Relaxed structures: amorphous SiO2/HfO2 with an oxide layer of 75% Nd and 25% W

Each slab has the added oxide between SiO2 below and HfO2 above. Learned potentials melted, quenched and relaxed it. DFT then relaxed only its middle, for up to 12 steps.

A slab (Hf24Nd6O111Si24W2), relaxed in r2SCAN:
167
Lattice="10.5 0 0 0 10.5 0 0 0 30" pbc="T T F"
O 9.397 2.346 5.324
O 8.346 4.826 5.332
O 0.727 4.237 5.358
Si 9.644 3.925 5.726
O 1.41 1.772 5.794
O 10.32 10.194 5.815
O 6.551 6.678 5.938
O 3.377 3.662 6.002
Si 10.37 1.303 6.11
Si 1.814 3.294 6.205
O 2.364 9.515 6.319
Si 7.235 5.285 6.448
O 4.699 8.564 6.543
O 6.019 4.172 6.593
Si 0.819 9.331 6.77
O 4.219 6.012 6.863
Si 5.361 7.169 6.93
Si 4.443 4.417 6.986
O 0.429 7.787 7.098
O 9.6 4.135 7.313
Si 3.451 9.07 7.447
O 9.992 1.498 7.692
O 1.483 3.366 7.802
O 7.773 5.666 7.957
O 2.749 7.837 8.285
O 0.869 9.965 8.27
Si 0.24 4.218 8.432
Si 1.226 7.245 8.447
O 4.112 3.984 8.51
O 0.948 5.666 8.543
O 5.928 7.349 8.458
O 4.053 10.207 8.45
Si 10.428 0.563 8.945
Si 7.086 6.484 9.208
O 6.524 10.325 9.189
O 9.092 10.338 9.501
Si 5.019 0.258 9.603
O 4.846 1.856 9.672
Si 3.975 3.168 9.872
O 10.418 3.709 9.939
O 8.372 7.186 9.968
O 1.044 7.6 10.023
O 0.567 1.202 10.269
O 2.45 2.885 10.264
O 6.184 5.716 10.32
Si 7.695 10.435 10.296
O 3.556 6.556 10.656
Si 0.945 2.7 10.767
O 7.407 1.284 11.1
Si 2.277 7.476 11.106
O 4.751 10.196 11.065
O 4.422 4.041 11.172
Si 4.817 5.645 11.242
O 7.672 9.22 11.388
Si 8.535 7.859 11.487
O 2.557 9.003 11.524
O 9.975 8.239 12.235
O 0.808 2.861 12.342
Si 3.713 9.899 12.287
O 1.616 6.787 12.431
O 7.882 6.82 12.495
Si 7.524 1.71 12.679
O 7.582 3.3 12.667
O 2.912 0.739 12.764
O 5.017 5.961 12.768
Nd 9.073 4.788 12.946
O 8.808 0.952 13.268
Si 0.53 7.579 13.349
O 4.481 9.055 13.384
Nd 0.464 0.537 13.504
O 6.09 1.327 13.473
Nd 3.163 2.895 13.604
Nd 6.054 7.556 13.848
O 10.408 6.445 14.299
O 1.066 8.772 14.321
O 2.192 4.776 14.559
O 7.649 5.486 14.7
O 10.108 3.98 14.801
O 1.585 1.902 14.966
Si 5.827 1.536 15.064
O 4.912 2.88 15.372
W 0.792 5.058 15.597
O 7.309 1.641 15.741
O 5.049 0.342 15.775
O 5.67 6.599 15.862
O 7.999 7.881 16.033
O 10.245 10.44 16.034
W 7.728 6.099 16.358
Hf 1.31 8.762 16.448
O 1.479 6.584 16.581
O 3.413 8.555 16.612
Hf 0.674 1.595 16.738
O 9.365 5.617 16.757
O 9.416 2.619 16.918
O 7.05 4.02 16.902
Si 7.851 2.58 16.956
O 2.062 0.076 17.133
O 1.272 3.997 17.056
Hf 5.054 3.657 17.44
O 3.958 5.221 17.447
Hf 4.829 7.312 17.478
Nd 8.432 9.633 17.478
Hf 4.103 10.354 17.462
O 10.472 8.323 17.864
O 5.68 9.075 17.886
O 4.053 1.998 18.058
O 6.82 6.439 18.157
O 7.267 1.79 18.282
Hf 2.114 5.49 18.492
O 0.16 1.39 18.732
O 3.203 7.246 18.808
O 0.216 5.681 19.123
O 5.738 4.015 19.352
O 3.588 10.293 19.531
O 2.398 3.802 19.559
O 9.075 9.373 19.667
Hf 10.331 7.573 19.899
Hf 3.362 1.992 20.027
Nd 10.407 3.531 20.058
Hf 6.873 5.824 20.077
Hf 6.986 2.538 20.183
O 8.159 4.16 20.176
O 1.204 9.241 20.209
Hf 10.368 0.244 20.284
Hf 3.05 8.47 20.364
O 8.766 1.56 20.734
O 5.205 1.685 20.74
O 5.243 6.755 20.697
O 8.602 6.784 20.661
O 1.566 1.494 20.794
O 1.67 6.898 20.765
O 3.395 2.883 22.36
O 6.895 2.884 22.361
O 10.389 2.886 22.362
O 3.394 8.134 22.372
O 6.896 8.136 22.373
O 10.387 8.138 22.374
O 3.396 0.356 22.557
O 6.897 0.356 22.561
O 10.396 0.358 22.561
O 3.397 5.609 22.564
O 6.899 5.609 22.565
O 10.397 5.611 22.568
Hf 1.646 1.472 22.843
Hf 5.148 1.471 22.843
Hf 8.646 1.474 22.846
Hf 1.647 6.724 22.857
Hf 5.149 6.723 22.857
Hf 8.646 6.727 22.86
Hf 3.397 4.134 23.946
Hf 6.898 4.133 23.948
Hf 10.397 4.135 23.949
Hf 3.397 9.389 23.952
Hf 6.897 9.389 23.955
Hf 10.396 9.391 23.956
O 1.646 2.841 24.314
O 5.146 2.84 24.315
O 8.645 2.841 24.321
O 1.644 8.095 24.327
O 5.146 8.094 24.329
O 8.644 8.095 24.335
O 1.648 0.036 24.374
O 5.145 0.036 24.375
O 8.647 0.038 24.377
O 1.65 5.282 24.38
O 5.147 5.28 24.379
O 8.648 5.282 24.381

A slab (Hf24Nd6O111Si24W2), relaxed in r2SCAN:
167
Lattice="10.5 0 0 0 10.5 0 0 0 30" pbc="T T F"
O 9.19 0.723 5.331
O 6.332 1.3 5.31
O 3.861 0.31 5.473
O 1.359 10.039 5.556
O 3.289 8.157 5.737
O 3.444 5.372 5.889
Si 7.74 1.018 6.084
Si 2.856 9.693 6.119
Si 10.483 0.13 6.202
Si 4.929 1.329 6.164
O 4.402 2.863 6.244
Si 3.821 6.833 6.516
O 5.456 6.79 6.533
Si 3.469 4.04 6.839
O 7.414 4.981 6.803
O 1.947 3.514 6.889
O 8.003 7.577 6.899
O 7.447 10.14 6.866
O 9.841 3.925 7.037
O 0.426 1.409 7.072
O 7.867 2.301 7.071
O 9.927 9.384 7.075
Si 6.879 6.454 7.228
Si 0.567 2.962 7.463
Si 8.284 3.799 7.499
Si 8.409 9.022 7.504
O 5.157 0.792 7.697
O 3.045 9.826 7.75
O 3.082 6.84 7.994
O 3.98 4.497 8.344
O 5.314 8.679 8.517
Si 4.472 10.071 8.523
O 6.716 6.516 8.847
O 0.556 2.949 9.081
O 8.104 3.951 9.09
O 8.279 9.181 9.096
Si 3.29 5.788 9.167
O 2.976 2.168 9.418
Si 5.622 7.455 9.608
O 1.877 5.465 9.823
O 4.668 0.058 10.065
O 4.368 6.533 10.08
Si 1.617 2.363 10.19
Nd 5.011 2.66 10.207
O 0.098 9.305 10.641
Si 8.971 9.29 10.589
Si 8.403 4.247 10.65
O 9.93 4.691 10.764
O 0.998 1.114 10.99
O 6.245 7.864 11.02
Si 0.99 4.913 11.069
O 8.353 0.148 11.238
O 7.548 5.485 11.218
O 7.892 2.832 11.296
O 2.691 9.601 11.324
O 1.616 3.465 11.439
O 8.722 7.909 11.386
Si 1.17 10.111 11.54
Si 4.017 0.014 11.606
O 4.958 4.103 11.711
Si 7.43 7.019 11.749
O 3.869 1.558 12.001
Si 8.188 1.469 12.205
O 1.095 5.946 12.262
O 5.005 9.838 12.679
O 6.752 1.3 12.99
O 9.428 1.748 13.121
O 1.001 10.175 13.166
O 7.234 6.945 13.331
Si 0.464 6.109 13.748
Si 5.836 0.152 13.84
Nd 5.163 3.43 13.766
O 9.431 5.558 13.848
O 0.292 7.748 13.816
Nd 0.844 1.94 14.179
Si 7.966 5.974 14.411
O 7.073 4.632 14.642
O 4.906 1.167 14.711
O 2.959 8.652 14.747
O 1.421 5.39 14.779
W 1.264 8.962 14.848
O 6.625 9.667 14.76
O 4.523 4.994 15.361
O 0.829 0.053 15.666
O 2.826 2.18 15.685
O 7.815 6.673 15.876
O 9.992 2.378 15.963
Nd 2.987 6.227 16.348
O 0.993 7.887 16.298
O 8.863 9.241 16.362
O 5.606 2.95 16.452
Hf 6.223 5.264 16.5
W 4.299 1.766 16.61
O 5.317 6.993 16.95
Nd 6.534 8.958 16.866
Hf 9.667 0.489 17.1
O 9.838 5.568 17.129
O 4.697 0.119 17.271
Hf 0.038 3.784 17.333
O 1.932 4.253 17.262
Hf 9.625 7.572 17.369
O 7.195 4.335 18.03
O 10.48 9.45 18.218
O 8.089 0.909 18.252
O 0.296 1.797 18.288
O 3.744 2.381 18.35
O 7.918 7.689 18.492
O 3.768 5.609 18.638
O 0.494 7.117 19.019
Hf 2.63 4.003 19.139
O 0.515 4.055 19.416
Hf 7.318 3.986 19.917
O 6.142 10.265 19.989
O 1.784 0.13 20.077
Nd 4.118 0.786 20.092
Hf 0.534 9.064 20.053
Hf 7.717 0.82 20.238
Hf 0.466 1.739 20.246
O 8.773 5.382 20.317
O 6.061 5.455 20.318
Hf 7.47 7.041 20.303
Hf 3.962 6.654 20.365
O 9.64 0.07 20.513
Hf 0.275 5.833 20.457
O 6.125 2.459 20.591
O 2.333 2.617 20.727
O 9.024 2.635 20.693
O 2.337 5.352 20.7
O 2.431 8.018 20.736
O 5.635 7.846 20.792
O 9.384 7.856 20.873
O 0.548 1.386 22.424
O 4.044 1.387 22.426
O 7.547 1.386 22.425
O 0.548 6.637 22.429
O 4.045 6.636 22.43
O 7.544 6.638 22.429
O 0.545 3.908 22.617
O 4.046 3.908 22.622
O 7.546 3.908 22.62
O 0.545 9.158 22.62
O 4.049 9.161 22.619
O 7.545 9.158 22.623
Hf 2.295 2.79 22.91
Hf 5.795 2.791 22.91
Hf 9.296 2.79 22.91
Hf 2.297 8.041 22.913
Hf 5.794 8.039 22.916
Hf 9.296 8.04 22.914
Hf 0.546 0.125 24.006
Hf 4.047 0.125 24.007
Hf 7.546 0.124 24.009
Hf 0.546 5.374 24.008
Hf 4.045 5.374 24.011
Hf 7.546 5.374 24.009
O 2.295 1.414 24.383
O 5.797 1.409 24.377
O 9.296 1.41 24.379
O 2.293 4.223 24.437
O 5.797 4.219 24.439
O 9.296 4.221 24.437
O 2.296 6.665 24.385
O 5.793 6.66 24.385
O 9.296 6.661 24.383
O 2.297 9.474 24.436
O 5.795 9.468 24.444
O 9.297 9.471 24.44

A slab (Hf24Nd6O111Si24W2), relaxed in r2SCAN:
167
Lattice="10.5 0 0 0 10.5 0 0 0 30" pbc="T T F"
O 3.067 4.83 5.487
O 5.625 4.54 5.606
O 4.667 7.1 5.555
O 2.52 8.545 5.682
O 5.421 1.825 5.867
O 1.335 2.779 5.896
O 0.708 10.421 5.939
Si 4.436 5.567 6.001
O 0.04 7.7 6.016
O 4.965 9.688 5.999
O 9.241 5.176 6.127
Si 4.02 8.399 6.291
O 3.071 0.876 6.388
O 7.597 3.036 6.366
Si 1.106 8.886 6.399
Si 1.522 1.25 6.502
Si 5.995 3.208 6.471
Si 2.011 4.146 6.529
Si 4.64 0.647 6.633
Si 10.241 6.297 6.794
O 1.077 5.396 6.982
Si 8.636 4.002 7.096
O 4.352 5.691 7.621
O 9.753 3.099 7.837
O 2.792 3.655 7.882
O 3.855 8.33 7.921
O 1.115 1.322 8.047
O 5.402 3.393 7.996
O 1.316 8.785 8.026
O 5.012 0.699 8.217
O 9.558 6.74 8.214
O 7.817 4.798 8.253
Si 4.153 4.334 8.48
Si 10.461 2.067 8.855
Si 2.661 8.774 8.943
Si 8.626 5.834 9.182
O 7.327 6.98 9.19
O 9.31 1.202 9.58
O 3.101 10.188 9.561
Si 4.698 10.495 9.628
O 8.163 9.437 9.775
O 5.648 9.172 9.868
O 0.744 2.909 9.984
Si 7.034 8.325 9.995
O 4.135 4.523 10.086
O 2.654 7.808 10.245
Si 8.79 0.131 10.683
O 8.903 5.602 10.743
O 4.822 0.976 10.883
O 6.519 5.003 11.035
O 10.087 9.954 11.372
Si 5.029 4.545 11.454
O 7.182 7.685 11.55
Si 1.12 3.075 11.552
O 0.235 7.303 11.559
O 1.267 4.709 11.717
Si 7.579 6.067 11.66
O 7.781 0.642 11.834
O 2.575 2.343 11.822
Si 2.949 8.181 11.83
Si 4.073 1.788 12.104
O 5.074 3.093 12.16
Si 0.249 8.806 12.233
O 4.401 8.549 12.261
Si 0.994 6.112 12.391
O 1.811 9.226 12.362
O 10.441 2.592 12.485
O 4.662 5.604 12.612
O 2.499 6.767 12.623
Nd 6.186 9.646 13.085
O 7.857 5.705 13.175
Nd 8.364 2.707 13.271
O 4.25 0.787 13.355
O 10.01 8.61 13.681
O 0.301 6.101 13.852
W 3.78 6.029 14.261
O 2.575 4.902 14.691
Si 10.258 7.351 14.748
O 6.538 7.883 14.661
O 9.037 1.531 14.89
O 4.333 2.894 14.992
O 3.329 7.532 15.021
O 6.323 0.389 15.087
O 7.652 3.974 15.131
Hf 7.269 5.894 15.083
O 5.144 5.443 15.414
Hf 4.155 0.774 15.467
O 9.015 6.746 15.598
O 2.323 0.188 15.713
Nd 0.034 0.258 15.937
O 0.613 8.016 15.927
O 8.684 9.419 16.22
O 4.625 9.503 16.349
Hf 6.639 9.134 16.377
W 4.463 3.699 16.617
Nd 7.653 1.961 16.728
Nd 2.629 8.623 17.103
O 6.09 3.697 17.183
O 4.022 1.998 17.278
Hf 9.451 7.979 17.528
O 7.299 7.542 17.562
O 9.803 1.688 17.662
O 3.422 4.755 17.677
O 6.829 0 17.846
O 0.425 9.42 18.059
O 10.288 6.333 18.278
O 3.559 7.304 18.82
O 6.962 5.312 18.927
O 3.382 10.076 18.868
O 7.154 2.149 19.131
O 1.125 3.522 19.387
O 8.782 8.665 19.428
Nd 3.359 1.794 19.548
Hf 10.165 2.163 19.524
Hf 7.135 7.163 19.638
Hf 3.624 5.445 19.721
Hf 6.975 0.153 19.802
O 4.748 3.716 19.9
Hf 10.471 5.228 19.893
O 5.911 8.823 19.904
O 9.035 3.706 20.066
Hf 6.831 3.825 20.097
Hf 0.168 9.538 20.095
Hf 3.794 8.772 20.201
O 1.225 0.905 20.286
O 8.94 0.682 20.464
O 5.239 0.892 20.549
O 1.816 5.893 20.502
O 1.756 8.591 20.529
O 8.767 6.308 20.583
O 5.223 6.382 20.553
O 3.495 4.832 22.129
O 6.995 4.833 22.127
O 10.498 4.833 22.127
O 3.495 10.082 22.127
O 6.996 10.083 22.124
O 10.496 10.084 22.125
O 3.497 2.11 22.321
O 6.996 2.109 22.32
O 10.498 2.111 22.32
O 3.497 7.358 22.324
O 6.997 7.359 22.32
O 10.497 7.36 22.321
Hf 1.746 0.997 22.61
Hf 5.246 0.996 22.609
Hf 8.747 0.997 22.609
Hf 1.746 6.246 22.613
Hf 5.246 6.245 22.612
Hf 8.747 6.246 22.611
Hf 3.497 3.581 23.711
Hf 6.997 3.581 23.71
Hf 10.497 3.582 23.71
Hf 3.498 8.832 23.711
Hf 6.997 8.832 23.708
Hf 10.497 8.833 23.71
O 1.748 2.434 24.135
O 5.247 2.436 24.135
O 8.746 2.434 24.134
O 1.744 4.877 24.087
O 5.246 4.878 24.086
O 8.746 4.875 24.083
O 1.747 7.685 24.136
O 5.248 7.687 24.134
O 8.747 7.685 24.135
O 1.744 10.127 24.084
O 5.247 10.127 24.083
O 8.745 10.126 24.081

A slab (Hf24Nd6O111Si24W2), relaxed in r2SCAN:
167
Lattice="10.5 0 0 0 10.5 0 0 0 30" pbc="T T F"
O 4.816 9.271 5.33
O 5.303 1.534 5.457
O 7.318 10.379 5.542
O 2.946 6.941 5.554
O 1.127 8.597 5.644
O 5.71 4.229 5.758
Si 5.718 0.02 5.904
O 1.994 0.681 5.974
O 5.503 6.865 6.038
Si 4.252 7.87 6.046
O 0.053 6.23 6.121
Si 1.434 7.113 6.239
O 9.991 10.393 6.248
Si 5.011 2.874 6.339
O 3.381 3.003 6.305
O 7.854 5.862 6.256
O 0.699 2.908 6.414
O 8.59 2.023 6.531
Si 6.28 5.552 6.545
Si 1.025 9.971 6.473
Si 8.499 0.38 6.554
Si 2.096 2.129 6.73
Si 9.253 5.872 7.089
Si 9.8 2.844 7.261
O 5.594 0.103 7.527
O 3.852 8.416 7.513
O 9.397 4.352 7.627
O 5.571 2.79 7.883
O 1.685 7.072 7.859
O 1.512 9.627 8.003
O 8.112 10.235 7.997
O 6.005 5.307 8.146
O 2.183 1.842 8.334
O 9.069 6.907 8.352
Si 2.499 8.381 8.395
O 10.091 1.973 8.598
Si 6.66 10.375 8.709
Si 5.738 3.947 9.022
O 6.027 8.999 9.435
Si 0.986 2.065 9.453
O 6.369 0.953 9.856
O 7.07 3.416 9.878
O 4.455 4.152 9.934
Si 9.466 7.266 9.919
O 3.165 8.613 9.85
O 9.917 8.93 10.061
O 1.065 3.536 10.168
O 4.883 6.739 10.23
Si 4.766 8.325 10.194
O 0.791 0.771 10.447
O 0.115 6.152 10.453
O 8.733 1.108 10.562
Si 7.339 1.98 10.632
Si 9.898 10.451 10.734
Si 4.204 5.423 10.931
O 2.594 5.621 10.921
O 8.225 7.13 10.893
Si 1.121 4.963 11.014
O 4.792 8.899 11.767
O 6.935 2.17 12.171
O 4.92 5.186 12.306
O 9.681 10.129 12.332
O 0.864 4.575 12.591
Nd 8.302 7.688 13.028
O 1.619 2.094 13.243
W 4.001 8.956 13.423
O 2.526 10.08 13.598
Si 9.178 0.219 13.782
Si 7.136 2.524 13.752
Si 1.532 3.668 13.842
O 3.734 7.351 13.995
O 8.542 1.684 14.123
O 7.456 4.083 14.053
O 8.051 9.659 14.18
Si 1.674 0.84 14.253
O 2.969 4.101 14.372
O 5.262 9.557 14.419
Nd 5.137 5.049 14.471
O 0.125 0.333 14.572
O 5.801 2.169 14.577
O 6.976 6.828 14.614
O 10.091 7.733 14.58
O 0.359 3.612 14.995
Nd 9.085 5.099 15.393
O 2.211 1.289 15.7
Nd 7.063 8.712 16.101
Nd 4.414 1.808 16.364
W 10.498 7.866 16.379
O 0.892 6.38 16.466
Nd 10.329 1.813 16.604
O 5.169 4.087 16.708
O 1.378 9.12 16.7
O 8.857 7.011 16.804
O 9.064 9.671 16.818
O 5.438 10.29 16.944
O 8.864 3.662 17.098
O 0.867 2.803 18.363
O 0.004 8.22 18.528
O 6.963 8.527 18.526
O 0.087 0.375 18.631
O 3.403 0.528 18.565
Hf 5.226 4.66 18.569
O 3.436 5.752 18.643
O 6.984 5.817 18.557
O 3.66 8.507 18.586
O 7.269 0.526 18.719
Hf 1.841 9.496 18.679
Hf 8.56 4.504 18.903
O 0.019 5.342 18.919
Hf 8.84 9.627 18.869
Hf 5.281 9.802 18.853
O 3.789 3.205 18.954
Hf 1.893 4.397 19.141
O 6.648 3.367 19.294
Hf 0.209 1.757 20.145
O 9.025 2.911 20.054
Hf 3.401 1.697 20.21
Hf 7.285 1.741 20.224
Hf 0.012 6.968 20.176
Hf 3.587 7.141 20.171
Hf 6.987 7.139 20.167
O 1.77 8.182 20.261
O 8.782 8.19 20.351
O 5.301 0.762 20.509
O 5.318 8.326 20.46
O 1.82 0.398 20.604
O 1.812 3.015 20.647
O 5.274 5.732 20.591
O 8.939 0.441 20.661
O 1.841 5.721 20.7
O 8.685 5.701 20.653
O 0.069 1.621 22.312
O 3.569 1.626 22.306
O 7.065 1.622 22.308
O 0.066 6.872 22.316
O 3.571 6.876 22.314
O 7.066 6.872 22.317
O 0.069 4.345 22.507
O 3.563 4.349 22.509
O 7.065 4.348 22.508
O 0.066 9.596 22.503
O 3.565 9.6 22.511
O 7.067 9.595 22.506
Hf 1.815 0.212 22.793
Hf 5.318 0.21 22.794
Hf 8.816 0.211 22.793
Hf 1.816 5.46 22.801
Hf 5.315 5.462 22.801
Hf 8.818 5.462 22.799
Hf 0.067 2.876 23.894
Hf 3.566 2.873 23.893
Hf 7.064 2.875 23.891
Hf 0.067 8.128 23.895
Hf 3.566 8.126 23.898
Hf 7.067 8.124 23.898
O 1.824 1.58 24.266
O 5.318 1.58 24.266
O 8.809 1.583 24.264
O 1.814 4.02 24.326
O 5.312 4.02 24.322
O 8.818 4.022 24.319
O 1.823 6.832 24.27
O 5.317 6.829 24.276
O 8.818 6.832 24.272
O 1.812 9.273 24.32
O 5.318 9.27 24.319
O 8.817 9.273 24.319

A slab (Hf24Nd6O111Si24W2), relaxed in r2SCAN:
167
Lattice="10.5 0 0 0 10.5 0 0 0 30" pbc="T T F"
O 3.835 1.949 5.347
O 5.42 7.312 5.346
O 4.566 9.791 5.429
O 7.179 9.641 5.507
O 4.214 4.76 5.594
O 2.009 0.063 5.78
O 0.617 8.298 5.837
O 9.753 10.49 5.839
O 2.869 7.014 5.885
Si 5.799 8.831 5.912
Si 3.579 0.453 5.99
O 0.619 5.64 5.973
Si 4.319 6.324 6.089
O 7.817 1.751 6.196
Si 3.627 3.347 6.193
Si 8.202 0.136 6.319
Si 0.658 9.84 6.335
O 2.006 3.444 6.37
Si 1.352 7.005 6.433
O 9.778 3.491 6.481
Si 0.667 4.243 6.803
Si 8.435 2.931 7.181
O 5.976 8.555 7.505
O 3.978 0.544 7.568
O 4.425 3.103 7.589
O 7.401 4.099 7.704
O 4.625 6.351 7.692
O 0.725 9.852 7.944
O 8.092 10.269 7.914
O 1.272 7.04 8.067
Si 4.677 1.736 8.427
O 0.771 4.534 8.402
O 8.822 2.155 8.548
Si 5.634 7.336 8.518
O 6.238 1.427 8.751
Si 7.788 0.97 8.962
O 6.863 6.361 8.968
Si 6.849 4.737 9.107
Si 0.791 5.974 9.208
O 5.335 4.346 9.597
Nd 10.233 9.012 9.673
O 10.035 6.717 9.838
O 4.102 2.009 9.925
O 5.182 8.038 9.933
O 8.257 0.287 10.348
O 7.757 4.119 10.303
O 1.994 5.865 10.288
Si 4.619 3.359 10.674
O 1.627 9.573 10.669
O 3.316 3.909 11.441
Si 2.879 5.456 11.546
O 4.282 6.249 11.546
Si 4.886 7.729 11.505
O 5.76 3.074 11.802
Si 7.341 3.528 11.755
Si 7.955 0.548 11.988
O 8.161 2.197 12.142
O 3.79 8.801 12.119
Si 2.196 9.29 12.1
O 6.426 0.181 12.233
O 6.113 7.75 12.565
O 9.117 10.216 12.717
O 7.568 4.741 12.792
O 1.084 8.242 12.804
O 2.15 5.857 12.919
O 9.988 6.02 12.934
O 2.257 10.484 13.201
Si 0.876 6.715 13.389
O 1.103 3.518 13.509
Nd 4.718 0.404 13.617
Si 8.664 5.504 13.729
Si 6.536 7.659 14.148
O 7.968 6.884 14.258
Nd 0.206 10.266 14.345
O 9.607 1.83 14.389
O 9.028 4.337 14.807
O 6.485 9.153 14.805
O 6.333 1.537 14.902
W 0.479 3.008 15.009
O 0.877 6.929 14.971
O 5.522 6.801 15.086
Hf 7.943 2.558 15.439
O 1.555 1.671 15.498
O 4.315 0.088 15.944
O 0.944 4.396 16.231
O 4.061 2.874 16.355
Hf 6.248 10.446 16.445
O 8.094 0.759 16.514
O 6.574 3.882 16.53
O 9.559 2.679 16.732
O 3.745 5.379 16.727
Hf 1.744 6.369 16.661
O 3.124 7.793 16.666
O 0.088 10.171 16.774
Hf 4.922 7.223 16.902
W 4.951 4.084 17.255
O 0.555 7.655 17.584
Nd 3.341 1.113 17.688
O 5.864 8.802 17.725
O 8.873 5.419 17.861
Si 0.755 9.187 17.877
Hf 10.234 4.105 17.99
Hf 9.298 0.871 18.153
O 5.82 0.987 18.206
O 2.28 9.624 18.324
O 5.555 5.873 18.406
O 1.356 5.42 18.509
O 0.638 2.08 18.551
O 8.131 2.43 18.89
O 4.719 3.355 18.93
O 8.011 9.835 18.919
O 0.022 9.639 19.24
Nd 7.786 5.932 19.672
Hf 5.927 9.546 19.706
Hf 6.469 2.308 19.844
O 4.212 0.168 19.892
O 10.015 4.221 20.109
O 4.396 8.101 20.084
Hf 0.678 5.959 20.343
Hf 2.754 9.443 20.299
O 9.638 7.299 20.36
Hf 0.362 2.192 20.5
Nd 4.182 5.794 20.518
O 9.476 0.888 20.552
Hf 9.02 9.265 20.553
O 7.166 8.115 20.745
O 6.71 4.185 20.758
O 1.956 7.54 20.84
O 6.799 0.627 20.86
O 1.784 0.749 20.896
O 2.096 4.5 20.927
O 0.396 2.482 22.506
O 5.641 2.498 22.505
O 0.399 5.985 22.507
O 5.644 5.988 22.505
O 0.393 9.491 22.501
O 5.643 9.486 22.498
O 2.92 2.492 22.704
O 8.169 2.492 22.7
O 2.923 5.989 22.701
O 8.175 5.986 22.694
O 2.92 9.491 22.693
O 8.167 9.487 22.704
Hf 1.805 0.74 22.987
Hf 7.057 0.74 22.986
Hf 1.807 4.24 22.992
Hf 7.054 4.24 22.99
Hf 1.807 7.741 22.985
Hf 7.056 7.735 22.986
Hf 4.391 2.492 24.091
Hf 9.641 2.487 24.088
Hf 4.392 5.991 24.09
Hf 9.64 5.986 24.088
Hf 4.391 9.49 24.081
Hf 9.643 9.487 24.086
O 0.434 0.735 24.46
O 3.244 0.738 24.512
O 5.683 0.742 24.453
O 8.494 0.741 24.514
O 0.434 4.236 24.462
O 3.243 4.243 24.521
O 5.685 4.243 24.465
O 8.493 4.24 24.516
O 0.434 7.742 24.454
O 3.244 7.744 24.511
O 5.684 7.74 24.457
O 8.494 7.733 24.514
